Relaxed point defects in ZnZr6N4 (Cmcm)

Each is one defect in a periodic cell, named by the atoms that it adds and removes. Nearby atoms may have rearranged, and its site needn't be the most stable one. Unless it was free, the lattice is the bulk crystal's, which may come from another functional.

One interstitial N atom (N41Zn10Zr60), relaxed in r2SCAN with the lattice free:
111
Lattice="8.2843 -5.5444 0 16.5687 0 0 33.1373 0 17.1267" pbc="T T T"
Zr 6.649 -0.004 0.015
Zr 9.942 0 0.018
Zr 13.235 -0.004 0.015
N 9.942 -4.019 0.666
N 13.274 -4.015 0.664
N 16.566 -4.02 0.69
N 19.887 -4.02 0.69
N 23.179 -4.015 0.664
Zr 8.269 -2.487 1.364
Zr 11.616 -2.487 1.364
Zr 14.931 -2.484 1.37
Zr 18.227 -2.474 1.381
Zr 21.523 -2.484 1.37
N 9.942 -1.136 2
N 6.66 -1.039 2.07
N 13.224 -1.039 2.07
N 16.566 -1.024 2.06
N 19.887 -1.024 2.06
Zr 13.296 -5.14 2.54
Zr 23.157 -5.14 2.54
Zr 26.511 -5.124 2.558
Zr 16.661 -5.151 2.653
Zr 19.792 -5.151 2.653
N 18.227 -5.303 4.286
Zn 24.766 -3.857 4.286
Zn 28.256 -3.857 4.286
Zn 14.919 -3.778 4.286
Zn 21.534 -3.778 4.286
Zn 18.227 -3.412 4.286
Zr 26.511 -1.836 4.286
Zr 13.275 -1.664 4.286
Zr 23.179 -1.664 4.286
Zr 16.487 -1.557 4.286
Zr 19.966 -1.557 4.286
Zr 19.792 -5.151 5.919
Zr 33.23 -5.151 5.919
Zr 23.157 -5.14 6.031
Zr 26.511 -5.124 6.014
Zr 29.865 -5.14 6.031
N 16.566 -1.024 6.512
N 19.887 -1.024 6.512
N 23.229 -1.039 6.502
N 29.793 -1.039 6.502
N 26.511 -1.136 6.572
Zr 18.227 -2.474 7.191
Zr 21.523 -2.484 7.202
Zr 24.838 -2.487 7.207
Zr 28.184 -2.487 7.207
Zr 31.499 -2.484 7.202
N 23.179 -4.015 7.907
N 26.511 -4.019 7.906
N 29.842 -4.015 7.907
N 33.135 -4.02 7.881
N 36.456 -4.02 7.881
Zr 19.892 -0.004 8.574
Zr 23.218 -0.004 8.557
Zr 26.511 0 8.554
Zr 29.804 -0.004 8.557
Zr 33.13 -0.004 8.574
N 21.546 -1.544 9.235
N 24.863 -1.543 9.237
N 28.159 -1.543 9.237
N 31.476 -1.544 9.235
N 34.795 -1.541 9.232
Zr 26.511 -3.082 9.933
Zr 29.832 -3.082 9.942
Zr 33.14 -3.082 9.93
Zr 36.45 -3.082 9.93
Zr 39.758 -3.082 9.942
N 28.173 -4.513 10.641
N 31.484 -4.514 10.634
N 34.795 -4.517 10.63
N 38.107 -4.514 10.634
N 41.418 -4.513 10.641
Zr 24.85 -0.417 11.13
Zr 28.172 -0.417 11.13
Zr 31.48 -0.422 11.133
Zr 34.795 -0.416 11.119
Zr 38.111 -0.422 11.133
Zr 31.486 -3.898 12.849
Zr 34.795 -3.902 12.849
Zr 38.104 -3.898 12.849
Zr 41.424 -3.905 12.849
Zr 44.735 -3.905 12.849
Zn 29.824 -1.776 12.849
Zn 33.144 -1.767 12.849
Zn 36.446 -1.767 12.849
Zn 39.767 -1.776 12.849
Zn 43.08 -1.769 12.849
Zr 31.48 -0.422 14.565
Zr 34.795 -0.416 14.579
Zr 38.111 -0.422 14.565
Zr 41.418 -0.417 14.569
Zr 44.741 -0.417 14.569
N 38.107 -4.514 15.065
N 41.418 -4.513 15.057
N 44.741 -4.513 15.057
N 48.053 -4.514 15.065
N 51.364 -4.517 15.068
Zr 36.45 -3.082 15.769
Zr 39.758 -3.082 15.756
Zr 43.08 -3.082 15.765
Zr 46.401 -3.082 15.756
Zr 49.709 -3.082 15.769
N 34.795 -1.541 16.466
N 38.115 -1.544 16.464
N 41.431 -1.543 16.462
N 44.728 -1.543 16.462
N 48.044 -1.544 16.464
Zr 36.46 -0.004 17.124
Zr 49.699 -0.004 17.124
